Relaxed surfaces of LuSc3S8Ag4 (R3m)

Miller indices refer to the conventional cell with roughly a = 7.6 Å, c = 20.6 Å. A slab's termination, or an adsorbate's site, needn't be the most stable one. Unless it was free, the lattice is the bulk crystal's, which may come from another functional.

A (01-12) slab (16 Ag, 4 Lu, 32 S and 12 Sc atoms), relaxed in r2SCAN with the first 28 atoms held:
64
Lattice="8.1497 0 0 0 15.1164 0 0 0 26.31" pbc="T T F"
S 8.106 0 11.931
S 8.118 3.779 11.857
S 8.106 7.558 11.931
S 8.118 11.337 11.857
Sc 6.404 1.893 12.059
S 4.544 3.779 12.145
Sc 6.404 5.665 12.059
Sc 6.404 9.452 12.059
S 4.544 11.337 12.145
Sc 6.404 13.223 12.059
S 4.545 0 12.175
S 4.545 7.558 12.175
Ag 2.054 0 13.148
Ag 2.054 7.558 13.148
Ag 2.027 3.779 13.162
Ag 2.027 11.337 13.162
S 6.409 1.829 14.607
S 6.409 5.729 14.607
S 6.409 9.387 14.607
S 6.409 13.287 14.607
Sc 4.648 0 14.828
Lu 4.683 3.779 14.846
Sc 4.648 7.558 14.828
Lu 4.683 11.337 14.846
S 2.772 1.868 14.94
S 2.772 5.69 14.94
S 2.772 9.426 14.94
S 2.772 13.248 14.94
S 1.741 1.934 8.731
S 1.747 13.187 8.734
S 1.65 5.655 8.856
S 1.655 9.458 8.859
Ag 3.996 5.301 9.179
Ag 4.001 9.818 9.188
Lu 8.068 7.559 9.336
Lu 0.098 0 9.393
S 6.374 1.904 9.413
Sc 0.077 3.697 9.401
S 6.373 5.553 9.391
S 6.379 9.566 9.383
Sc 0.083 11.418 9.404
S 6.382 13.21 9.411
Ag 4.49 15.097 9.579
Ag 3.268 2.622 10.423
Ag 2.809 7.558 10.395
Ag 3.243 12.473 10.44
Ag 0.271 1.945 16.018
Ag 7.872 6.562 16.333
Ag 7.874 12.396 16.29
Ag 8.093 9.477 16.42
Sc 2.765 5.784 17.388
S 4.568 7.548 17.363
Sc 2.877 9.447 17.404
Sc 2.764 13.131 17.391
S 4.595 15.081 17.42
Sc 2.866 1.875 17.456
S 4.563 3.823 17.529
S 4.545 11.351 17.471
Ag 6.972 3.88 17.599
Ag 7.01 15.041 17.554
S 1.222 0.033 17.929
S 1.198 3.747 17.86
S 1.104 11.295 17.921
S 1.13 7.608 17.977

A (11-20) slab (12 Ag, 3 Lu, 24 S and 9 Sc atoms), relaxed in r2SCAN with the first 24 atoms held:
48
Lattice="8.1497 0 0 1.1402 11.0564 0 0 0 26.6223" pbc="T T F"
S 6.276 0.119 11.443
Ag 3.786 1.124 11.399
Sc 6.404 2.765 11.425
S 6.409 5.314 11.361
S 2.772 5.647 11.4
Ag 8.431 6.652 11.444
Sc 2.899 8.294 11.418
S 2.904 10.842 11.482
Sc 0.003 0.007 13.311
S 8.118 2.564 13.311
S 4.544 2.851 13.311
Ag 2.027 3.868 13.311
Lu 4.683 5.553 13.311
S 4.601 8.166 13.311
S 1.04 8.409 13.311
Ag 6.699 9.383 13.311
S 2.904 10.842 15.14
S 6.276 0.119 15.179
Ag 3.786 1.124 15.223
Sc 6.404 2.765 15.197
S 2.772 5.647 15.222
Ag 8.431 6.652 15.178
Sc 2.899 8.294 15.205
S 6.409 5.314 15.261
S 6.365 0.29 7.51
S 6.138 5.151 7.504
Sc 6.28 2.718 7.985
Ag 7.492 6.873 8.615
Ag 6.177 9.657 8.653
S 8.15 2.516 9.538
Sc 4.771 5.603 9.541
S 4.654 8.038 9.547
S 1.076 8.311 9.519
S 4.48 2.918 9.615
Lu 9.075 10.878 9.551
Ag 2.044 3.509 10.338
Ag 2.044 3.509 16.285
S 4.48 2.918 17.007
S 8.15 2.516 17.084
Sc 4.771 5.603 17.081
S 4.654 8.038 17.076
S 1.076 8.311 17.103
Lu 9.075 10.878 17.071
Ag 7.492 6.873 18.007
Ag 6.177 9.657 17.969
Sc 6.28 2.718 18.638
S 6.365 0.29 19.112
S 6.138 5.151 19.118

A (01-12) slab (8 Ag, 2 Lu, 16 S and 6 Sc atoms), relaxed in r2SCAN with the first 16 atoms held:
32
Lattice="7.5582 0 0 0 8.1497 0 0 0 24.8512" pbc="T T F"
S 3.779 8.118 10.398
S 0 8.106 10.472
Sc 1.893 6.404 10.6
Sc 5.665 6.404 10.6
S 0 4.545 10.716
S 3.779 4.544 10.686
Ag 3.779 2.027 11.703
Ag 0 2.054 11.689
S 1.829 6.409 13.148
S 5.729 6.409 13.148
Sc 0 4.648 13.37
Lu 3.779 4.683 13.387
S 1.868 2.772 13.481
S 5.69 2.772 13.481
Ag 1.912 0.281 14.486
Ag 5.646 0.281 14.486
S 1.956 1.635 7.331
S 5.602 1.635 7.331
Lu 0 0.075 7.894
Sc 3.779 0.073 7.911
Ag 2.064 3.942 7.925
Ag 5.494 3.942 7.925
S 1.928 6.353 8.018
S 5.631 6.353 8.018
Sc 1.875 2.867 15.947
Sc 5.683 2.867 15.947
S 0 4.591 16.058
S 3.779 4.563 16.147
Ag 0 6.99 16.095
Ag 3.779 6.957 16.132
S 3.779 1.188 16.409
S 0 1.208 16.473

A (02-21) slab (16 Ag, 4 Lu, 32 S and 12 Sc atoms), relaxed in r2SCAN with the first 32 atoms held:
64
Lattice="7.5582 0 0 -3.7791 13.9379 0 0 0 26.686" pbc="T T F"
S 3.779 0.988 10.882
S -1.829 7.991 10.852
S 1.829 7.991 10.852
S 0 1.006 10.956
Ag 0 3.415 11.241
Ag 3.779 3.395 11.264
Ag -1.912 10.377 11.279
Ag 1.912 10.377 11.279
Sc -1.886 13.432 11.748
Sc 1.886 13.432 11.748
Sc 0 6.462 11.754
Lu 3.779 6.502 11.756
S 1.868 4.784 12.601
S 5.69 4.784 12.601
S 0 11.759 12.564
S 3.779 11.771 12.591
S 1.829 0.51 14.085
S 5.729 0.51 14.085
S 0 7.445 14.115
S 3.779 7.462 14.188
Ag 1.912 2.896 14.512
Ag 5.646 2.896 14.512
Ag 0 9.852 14.496
Ag 3.779 9.871 14.473
Sc 1.886 5.95 14.98
Sc 5.672 5.95 14.98
Sc 3.779 12.918 14.987
Lu 0 12.958 14.989
S 0 4.278 15.797
S 3.779 4.29 15.824
S -1.911 11.241 15.834
S 1.911 11.241 15.834
S 1.952 1.438 7.485
S 5.606 1.438 7.485
S 0 8.331 7.501
S 3.779 8.382 7.566
Lu 0 0.166 8.542
Sc 3.779 0.188 8.55
Sc -1.888 7.13 8.545
Sc 1.888 7.13 8.545
Ag 1.85 3.523 8.75
Ag 5.708 3.523 8.75
Ag 0 10.438 8.752
Ag 3.779 10.511 8.768
S 3.779 5.314 9.236
S 0 5.322 9.289
S -1.861 12.274 9.282
S 1.861 12.274 9.282
S 1.943 6.88 17.385
S 5.615 6.88 17.385
S 3.779 13.806 17.39
S 0 13.825 17.513
Sc 3.779 5.16 18.133
Sc -1.86 12.144 18.141
Sc 1.86 12.144 18.141
Ag 0 2.166 18.227
Lu 0 5.24 18.173
Ag -2.229 9.162 18.177
Ag 2.229 9.162 18.177
Ag 3.779 2.168 18.304
S 0 10.645 18.912
S 1.92 3.756 19.11
S 5.638 3.756 19.11
S 3.779 10.869 19.231

A (01-15) slab (12 Ag, 3 Lu, 24 S and 9 Sc atoms), relaxed in r2SCAN with the first 20 atoms held:
48
Lattice="7.5582 0 0 3.7791 12.8992 0 0 0 25.445" pbc="T T F"
S 3.779 6.236 10.778
S 7.558 6.193 10.839
Ag 5.691 10.302 11.113
Ag 9.425 10.302 11.113
S 1.868 0.084 11.272
S 5.69 0.084 11.272
Sc 7.558 1.827 11.975
Lu 3.779 1.852 12.006
S 1.829 3.513 12.53
S 5.729 3.513 12.53
Ag 3.779 7.537 12.839
Ag 7.558 7.567 12.838
S 3.779 10.247 12.999
S 7.558 10.235 13.026
Sc 5.665 11.964 13.718
Sc 9.452 11.964 13.718
S 3.779 0.657 14.332
S 7.558 0.701 14.271
Ag 1.912 4.766 14.605
Ag 5.646 4.766 14.605
S 1.945 6.548 7.217
Ag 3.384 4.626 7.732
Ag 7.989 4.649 7.71
S 5.661 5.965 7.817
Sc 3.788 7.71 8.732
Lu 7.558 7.686 8.726
S 5.631 9.424 8.816
S 9.491 9.436 8.87
S 7.573 2.909 9.444
Ag 7.556 0.271 9.497
S 3.758 2.944 9.496
Ag 7.562 11.805 9.765
Sc 5.653 4.589 10.105
Sc 1.902 4.536 10.344
S 5.682 7.467 14.682
S 9.435 7.464 14.684
Ag 7.549 2.707 15.546
Ag 3.787 2.681 15.557
Lu 3.779 9.299 15.583
Sc 7.557 9.305 15.55
S 5.724 10.936 15.979
S 9.391 10.937 15.977
S 3.777 4.76 16.652
S 7.56 4.756 16.712
Sc 5.682 6.544 17.005
Sc 9.433 6.546 17.008
S 7.557 8.024 17.726
S 3.78 7.939 17.816
